Relaxed crystal structures

Ti5P3 (Pnma), relaxed in r2SCAN:
{"group": "Pnma", "cell": {"a": 9.77, "b": 7.402, "c": 6.489}, "sites": [["Ti", "4c", -0.0001, 0.25, 0.0301], ["Ti", "4c", 0.2074, 0.25, 0.645], ["Ti", "4c", 0.2764, 0.25, 0.1567], ["Ti", "8d", 0.0729, 0.5451, 0.3059], ["P", "4c", 0.0137, 0.25, 0.4229], ["P", "8d", 0.1738, 0.0091, 0.9287]]}
